Relaxed structures: BaMo on amorphous HfO2

The learned potential PET-MAD made the oxide and the electrode by melting and quenching. DFT then relaxed the atoms toward forces of 0.1 eV/Å.

A periodic stack of oxide and electrode (Ba16Hf42Mo15O84), relaxed in r2SCAN:
157
Lattice="10.5 0 0 0 10.5 0 0 0 25.9365" pbc="T T T"
Hf 0.632 3.899 0.112
O 9.219 0.234 0.379
Hf 0.955 0.387 0.43
O 6.887 9.193 0.395
Hf 7.183 3.616 0.493
Hf 4.39 5.683 0.65
O 2.694 7.211 0.714
O 9.077 7.648 0.708
O 6.617 5.547 0.914
Hf 3.611 2.662 1.137
O 5.097 0.945 1.204
Hf 0.639 7.257 1.179
Hf 7.139 7.46 1.429
O 5.079 7.374 1.652
O 1.745 3.103 1.812
O 9.793 3.493 1.79
Hf 3.904 9.015 1.931
O 2.32 10.254 1.88
Hf 8.898 1.599 2.018
O 7.029 2.658 2.202
O 4.103 4.506 2.197
O 0.259 0.814 2.332
O 0.497 5.767 2.589
O 0.048 8.325 2.895
O 7.713 0.279 3.08
Hf 5.88 1.258 3.175
O 4.025 2.202 3.166
O 7.298 8.069 3.298
O 2.698 8.169 3.379
Hf 0.565 3.707 3.474
O 4.83 9.883 3.46
Hf 1.127 9.913 3.576
O 7.953 5.63 3.726
O 9.245 2.5 4.125
Hf 9.844 6.72 4.122
Hf 4.204 3.994 4.164
O 2.347 4.779 4.414
O 6.12 3.155 4.6
O 4.801 5.949 4.616
O 10.006 10.316 4.719
Hf 2.804 6.802 4.787
Hf 7.91 9.622 4.813
O 10.039 4.844 4.927
Hf 6.689 6.732 4.906
O 1.148 2.427 5.057
Hf 8.108 3.992 5.069
O 2.434 10.371 5.136
O 6.202 0.506 5.169
O 0.912 7.09 5.35
O 8.672 7.756 5.43
Hf 4.442 9.646 5.489
O 6.198 8.524 5.747
Hf 9.648 1.456 6.026
O 3.928 3.082 6.06
O 3.54 7.993 6.17
O 7.165 5.373 6.306
Hf 2.431 1.629 6.355
Hf 5.749 2.083 6.422
O 7.81 2.469 6.489
O 8.458 10.382 6.621
O 4.29 0.616 6.904
Ba 0.936 4.877 7.23
Ba 0.526 8.83 7.244
O 0.693 0.937 7.251
Ba 4.642 5.071 8.249
Ba 7.336 8.492 8.281
Ba 7.957 3.909 8.909
Mo 3.128 7.709 9.382
Ba 0.642 1.624 9.827
Ba 4.429 0.684 9.895
Mo 0.096 7.173 10.224
Mo 2.301 6.074 10.836
Mo 7.916 6.75 11.116
Mo 4.731 7.637 11.22
Mo 9.468 9.23 11.289
Mo 1.877 8.77 11.472
Mo 6.893 8.908 11.582
Mo 10.437 6.783 12.604
Mo 0.704 10.402 12.769
Ba 5.25 4.507 13.007
Mo 3.15 7.124 13.041
Mo 8.126 5.776 13.232
Ba 8.037 1.27 13.492
Ba 1.163 4.007 13.591
Mo 6.683 7.637 13.642
Mo 9.104 8.636 13.641
Ba 4.301 10.147 13.853
Mo 1.178 8.402 14.148
Ba 0.879 0.419 16.283
Ba 8.952 6.809 16.516
Ba 3.7 8.029 17.874
Ba 2.612 3.806 18.058
Ba 8.98 2.538 18.611
O 0.246 0.174 18.873
O 3.135 1.254 18.912
O 5.087 3.387 18.926
O 1.464 7.687 19.092
O 8.903 7.526 19.161
O 3.492 5.843 19.468
Hf 10.389 8.823 19.684
O 0.784 2.833 19.846
Hf 4.758 1.783 20.002
Hf 1.626 1.061 20.251
O 9.298 4.399 20.457
Hf 4.928 4.77 20.466
O 6.897 5.152 20.509
O 7.801 1.878 20.692
O 3.763 8.29 20.712
Hf 2.241 6.93 20.829
Hf 8.585 6.431 20.855
O 1.362 9.619 21.043
O 5.861 10.435 21.194
O 0.054 7.391 21.284
O 9.259 9.681 21.356
O 3.395 0.934 21.507
O 5.55 3.075 21.614
O 1.83 5.064 21.601
Hf 7.684 3.598 21.848
Hf 0.291 3.719 21.785
Hf 7.676 0.306 21.914
O 7.147 7.383 21.887
Hf 4.225 9.643 22.009
O 1.178 1.86 22.189
O 4.336 5.771 22.162
O 9.06 5.378 22.622
Hf 0.367 9.042 22.749
O 9.305 2.767 22.81
O 2.068 7.281 23.127
Hf 5.903 6.722 23.256
O 3.54 3.29 23.406
Hf 2.612 1.482 23.527
O 6.577 4.65 23.51
O 4.845 8.507 23.542
O 2.384 9.864 23.513
Hf 2.681 5.128 23.566
Hf 5.535 2.889 23.743
O 4.691 0.921 23.778
O 0.92 4.213 23.839
O 9.728 7.819 23.912
O 9.935 10.425 23.901
O 7.368 10.244 23.953
Hf 8.997 5.96 24.482
Hf 8.797 1.718 24.558
O 4.156 6.353 24.656
O 7.325 7.1 24.72
Hf 2.966 8.198 24.755
Hf 8.688 9.112 25.122
O 6.766 1.95 25.204
O 8.799 4.046 25.223
O 0.253 2.051 25.323
Hf 5.721 0.063 25.366
O 2.656 1.456 25.632
O 0.188 5.883 25.722
O 5.098 3.655 25.838
O 2.657 4.489 25.795
O 1.055 8.937 25.757
O 4.116 9.409 25.86

A periodic stack of oxide and electrode (Ba16Hf42Mo15O84), relaxed in r2SCAN:
157
Lattice="10.5 0 0 0 10.5 0 0 0 27.4493" pbc="T T T"
Hf 5.881 1.224 0.207
Hf 8.545 9.043 0.215
Hf 5.576 6.128 0.255
O 10.042 7.664 0.397
O 2.158 10.269 0.359
O 4.693 9.975 0.82
O 1.62 4.918 1.002
O 7.007 7.963 0.979
O 2.252 2.34 1.092
O 7.196 5.153 1.189
O 1.941 7.604 1.227
O 7.238 0.091 1.313
O 4.301 4.725 1.381
O 9.627 4.365 1.456
O 10.345 1.72 1.623
O 4.572 7.458 1.553
O 4.881 1.786 1.932
O 9.493 9.626 1.95
Hf 3.1 0.434 2.094
Hf 0.828 3.44 2.248
Hf 3.014 6.199 2.381
Hf 0.25 8.074 2.439
Hf 6.047 9.074 2.391
Hf 8.633 0.962 2.695
O 7.839 2.781 2.889
O 1.661 9.651 2.878
Hf 4.659 3.421 3.011
Hf 8.139 4.78 3.025
O 9.163 6.756 3
O 2.719 4.078 3.348
O 4.335 9.749 3.389
O 5.987 4.796 3.48
O 1.292 6.5 3.536
O 2.25 1.488 3.728
O 7.29 10.257 3.8
O 10.254 4.018 3.948
O 6.492 7.823 4.015
O 3.944 6.863 4.092
O 10.208 8.861 4.392
O 9.59 0.983 4.51
Hf 0.995 10.479 4.595
Hf 8.574 7.662 4.74
O 4.608 2.66 4.843
O 7.778 5.741 4.966
Hf 5.674 6.152 5.013
Hf 0.555 5.4 5.184
Hf 4.068 8.808 5.202
Hf 2.653 2.793 5.446
Hf 7.222 0.037 5.815
O 2.276 9.409 5.765
O 1.09 1.573 6.045
O 2.214 4.684 5.966
O 9.971 6.807 6.044
O 7.448 2.098 6.111
O 5.318 10.156 6.11
Hf 9.623 2.218 6.258
O 7.928 8.736 6.386
O 5.66 4.751 6.495
O 4.899 7.44 6.461
O 10.124 4.095 6.693
Hf 5.611 2.827 6.865
O 3.606 2.523 7.17
Ba 8.081 5.554 7.69
Ba 10.418 8.873 7.692
Ba 3.485 5.323 8.327
Mo 7.96 1.562 8.427
Ba 6.043 8.885 8.552
Mo 0.021 3.589 8.819
Ba 3.064 1.332 9.352
Mo 10.055 1.346 9.832
Mo 6.078 3.26 9.788
Mo 8.557 3.59 10.433
Mo 0.362 5.256 10.474
Mo 8.658 9.981 10.813
Mo 7.027 1.164 10.995
Mo 6.215 5.302 11.245
Mo 1.061 3.235 11.523
Mo 8.565 5.872 11.513
Mo 4.867 2.5 11.829
Mo 9.297 1.549 12.218
Ba 0.586 8.474 12.207
Mo 6.879 3.456 12.642
Ba 6.048 8.755 12.652
Mo 9.763 3.963 12.924
Ba 3.173 5.266 13.287
Ba 2.045 1.48 14.335
Ba 7.59 5.765 15.024
Ba 7.505 1.374 15.057
Ba 0.258 7.779 17.603
Ba 4.647 8.042 18.577
Ba 5.436 3.811 19.523
Ba 8.152 10.104 19.471
Ba 0.991 3.988 19.701
O 0.205 7.974 20.087
O 3.178 9.334 20.396
Hf 1.2 9.704 20.655
O 5.133 6.252 20.822
O 6.065 8.811 20.998
O 1.442 1.262 21.138
O 9.678 2.983 21.203
O 3.299 3.901 21.166
O 8.69 5.892 21.224
O 4.665 1.24 21.364
O 9.864 10.222 21.509
O 1.554 5.938 21.61
Hf 6.948 6.982 21.667
O 7.684 0.868 21.765
O 6.711 3.48 21.769
Hf 10.399 7.08 21.909
Hf 4.466 9.6 21.892
Hf 3.54 5.981 22.022
Hf 2.974 2.204 22.139
Hf 8.538 4.198 22.344
Hf 10.172 1.498 22.445
O 1.197 8.622 22.52
Hf 6.17 1.752 22.665
Hf 8.069 9.524 22.74
O 3.755 7.979 22.96
O 3.073 0.164 23.191
O 1.313 2.653 23.364
O 5.959 10.279 23.424
O 10.004 5.313 23.519
O 7.25 5.442 23.476
O 6.814 7.911 23.531
O 9.361 7.906 23.483
O 4.386 5.212 23.56
O 4.232 2.455 23.782
O 9.225 2.848 23.824
O 9.111 0.334 23.98
Hf 2.222 9.005 24.201
O 6.757 2.571 24.479
Hf 5.777 4.38 24.658
Hf 0.417 3.87 24.816
Hf 8.489 6.582 24.75
Hf 3.261 1.191 25.126
Hf 6.031 8.985 25.137
O 1.465 0.115 25.229
Hf 8.395 1.51 25.465
O 3.987 9.724 25.485
O 1.831 4.959 25.769
O 7.908 8.2 25.843
O 1.98 7.861 25.885
O 1.877 2.491 26.009
O 7.145 5.394 26.006
O 6.775 0.14 26.073
O 9.776 5.53 26.109
O 9.836 2.848 26.281
O 4.782 4.667 26.346
O 5.118 7.608 26.33
O 4.352 2.02 26.61
O 9.467 0.253 26.769
Hf 1.081 6.454 27.054
Hf 0.79 1.113 27.209
O 7.373 2.558 27.155
Hf 3.052 3.946 27.172
Hf 8.46 4.299 27.299
Hf 3.475 8.459 27.324
